Relaxed surfaces of BiCuBr4 (P-1)

Miller indices refer to the conventional cell with roughly a = 8.1 Å, b = 7.0 Å, c = 7.0 Å, alpha = 99.6°, beta = 106.8°, gamma = 90.0°. A slab's termination, or an adsorbate's site, needn't be the most stable one. Unless it was free, the lattice is the bulk crystal's, which may come from another functional.

A (001) slab (4 Bi, 16 Br and 4 Cu atoms), relaxed in r2SCAN:
24
Lattice="7.1347 0 0 -0.0649 8.1588 0 0 0 25.1864" pbc="T T F"
Br 5.175 5.198 7.639
Br 5.305 1.033 7.723
Br 1.634 7.124 7.696
Br 1.728 3.06 7.753
Cu 3.963 7.209 7.91
Bi 3.996 3.375 9.35
Bi 0.584 0.824 9.422
Br 6.474 3.105 11.04
Br 2.935 5.305 10.985
Br 6.425 7.084 11.019
Br 2.894 1.104 11.121
Cu 0.605 5.118 11.451
Cu 2.796 1.139 13.736
Br 4.061 3.152 14.146
Br 0.506 5.153 14.065
Br 0.465 0.952 14.202
Br 4.045 7.332 14.168
Bi 6.539 2.881 15.837
Bi 2.816 5.433 15.765
Cu 6.508 7.207 17.276
Br 1.672 3.197 17.434
Br 5.36 1.059 17.548
Br 5.23 5.224 17.463
Br 1.701 7.291 17.49

A (100) slab (4 Bi, 16 Br and 4 Cu atoms), relaxed in r2SCAN:
24
Lattice="6.883 0 0 1.2903 7.0171 0 0 0 29.2432" pbc="T T F"
Br 3.897 1.104 7.21
Br 7.298 2.899 8.028
Br 3.824 4.697 9.236
Cu 1.448 4.543 9.294
Bi 5.013 2.054 9.357
Br 7.447 6.476 10.337
Br 2.64 1.316 11.208
Bi 5.004 5.664 12.036
Br 6.265 3.119 12.191
Cu 1.785 2.794 12.923
Br 2.664 4.98 13.296
Br 6.175 6.666 14.278
Br 1.43 1.523 14.965
Br 4.941 3.21 15.947
Cu 5.82 5.395 16.32
Br 1.339 5.071 17.052
Bi 2.601 2.525 17.207
Br 4.965 6.873 18.035
Br 7.041 1.714 18.906
Cu 6.156 3.646 19.95
Bi 2.591 6.135 19.886
Br 3.781 3.493 20.007
Br 7.19 5.29 21.215
Br 2.417 0.069 22.034

A (011) slab (6 Bi, 24 Br and 6 Cu atoms), relaxed in r2SCAN with the first 12 atoms held:
36
Lattice="8.1591 0 0 2.1521 10.5551 0 0 0 26.6087" pbc="T T F"
Br 1.184 4.057 11.607
Br 5.177 4.185 11.583
Bi 7.453 2.184 12.264
Cu 9.192 6.209 12.627
Br 1.115 0.216 12.826
Br 5.081 0.223 12.777
Br 3.023 6.936 13.783
Br 7.216 6.93 13.832
Cu 3.106 0.943 13.982
Bi 4.845 4.969 14.344
Br 7.121 2.968 15.026
Br 2.955 3.096 15.001
Br 3.113 8.905 7.212
Br 7.23 8.999 7.327
Bi 9.362 6.938 8.046
Br 7.22 5.089 8.369
Br 3.229 5.121 8.482
Cu 0.915 0.097 8.735
Br 2.917 1.251 9.299
Br 7.148 1.257 9.462
Cu 5.298 5.864 9.531
Bi 6.883 9.877 9.936
Br 9.257 7.823 10.631
Br 5.028 7.983 10.618
Br 9.421 9.724 15.991
Br 5.192 9.885 15.977
Bi 7.567 7.831 16.673
Cu 7 1.288 17.077
Br 5.149 5.896 17.147
Br 1.221 5.902 17.31
Cu 3.223 7.056 17.873
Br 0.909 2.031 18.126
Br 5.078 2.063 18.24
Bi 2.936 0.214 18.563
Br 7.219 8.708 19.281
Br 3.178 8.803 19.397

A (001) slab with CO added as an adsorbate (4 Bi, 16 Br, 1 C, 4 Cu and 1 O atoms), relaxed in r2SCAN with the first 12 atoms held:
26
Lattice="7.1347 0 0 -0.0649 8.1588 0 0 0 25.1864" pbc="T T F"
Br 5.175 5.198 6.389
Br 1.634 7.124 6.446
Br 5.305 1.033 6.473
Br 1.728 3.06 6.503
Cu 3.963 7.209 6.66
Bi 3.996 3.375 8.1
Bi 0.584 0.824 8.172
Br 2.935 5.305 9.735
Br 6.474 3.105 9.79
Br 6.425 7.084 9.769
Br 2.894 1.104 9.871
Cu 0.605 5.118 10.201
Cu 2.792 1.164 12.531
Br 0.522 5.112 12.816
Br 0.456 0.967 12.916
Br 4.067 3.162 12.924
Br 4.018 7.332 12.893
Bi 2.807 5.46 14.511
Bi 6.553 2.849 14.597
Br 1.669 3.212 16.208
Br 5.252 5.232 16.166
Br 1.677 7.361 16.178
Br 5.365 1.014 16.296
Cu 6.543 7.194 17.076
C 6.528 7.034 18.885
O 6.519 6.934 20.014

A (001) slab with CO added as an adsorbate (4 Bi, 16 Br, 1 C, 4 Cu and 1 O atoms), relaxed in r2SCAN with the first 12 atoms held:
26
Lattice="7.1347 0 0 -0.0649 8.1588 0 0 0 25.1864" pbc="T T F"
Br 5.175 5.198 6.389
Br 1.634 7.124 6.446
Br 5.305 1.033 6.473
Br 1.728 3.06 6.503
Cu 3.963 7.209 6.66
Bi 3.996 3.375 8.1
Bi 0.584 0.824 8.172
Br 2.935 5.305 9.735
Br 6.474 3.105 9.79
Br 6.425 7.084 9.769
Br 2.894 1.104 9.871
Cu 0.605 5.118 10.201
Cu 2.799 1.128 12.483
Br 0.507 5.151 12.815
Br 4.067 3.141 12.9
Br 4.056 7.326 12.912
Br 0.47 0.949 12.952
Bi 2.821 5.431 14.505
Bi 6.54 2.876 14.589
Cu 6.521 7.193 16.034
Br 1.665 3.21 16.196
Br 5.229 5.22 16.209
Br 1.717 7.301 16.224
Br 5.374 1.05 16.302
O 0.09 5.781 19.34
C 1.094 5.337 19.591

A (001) slab (4 Bi, 16 Br and 4 Cu atoms), relaxed in HSE06+D4 with the first 12 atoms held:
24
Lattice="7.1347 0 0 -0.0649 8.1588 0 0 0 25.1864" pbc="T T F"
Br 5.175 5.198 6.389
Br 1.634 7.124 6.446
Br 5.305 1.033 6.473
Br 1.728 3.06 6.503
Cu 3.963 7.209 6.66
Bi 3.996 3.375 8.1
Bi 0.584 0.824 8.172
Br 2.935 5.305 9.735
Br 6.474 3.105 9.79
Br 6.425 7.084 9.769
Br 2.894 1.104 9.871
Cu 0.605 5.118 10.201
Cu 2.718 1.124 12.58
Br 4.011 3.158 12.806
Br 0.42 5.191 12.823
Br 3.989 7.279 12.844
Br 0.354 0.925 12.88
Bi 2.767 5.401 14.415
Bi 6.471 2.868 14.485
Cu 6.459 7.179 15.835
Br 1.604 3.143 16.049
Br 5.278 1.047 16.14
Br 5.16 5.181 16.102
Br 1.677 7.275 16.1

A (001) slab with CO added as an adsorbate (4 Bi, 16 Br, 1 C, 4 Cu and 1 O atoms), relaxed in HSE06+D4 with the first 12 atoms held:
26
Lattice="7.1347 0 0 -0.0649 8.1588 0 0 0 25.1864" pbc="T T F"
Br 5.175 5.198 6.389
Br 1.634 7.124 6.446
Br 5.305 1.033 6.473
Br 1.728 3.06 6.503
Cu 3.963 7.209 6.66
Bi 3.996 3.375 8.1
Bi 0.584 0.824 8.172
Br 2.935 5.305 9.735
Br 6.474 3.105 9.79
Br 6.425 7.084 9.769
Br 2.894 1.104 9.871
Cu 0.605 5.118 10.201
Cu 2.751 1.167 12.533
Br 0.389 0.963 12.848
Br 4.038 3.197 12.834
Br 0.467 5.174 12.816
Br 4.005 7.305 12.826
Bi 2.79 5.459 14.415
Bi 6.509 2.864 14.487
Br 1.708 7.391 16.047
Br 5.295 1.041 16.138
Br 1.615 3.199 16.083
Br 5.207 5.202 16.058
Cu 6.531 7.218 16.839
C 6.5 7.034 18.697
O 6.488 6.902 19.813
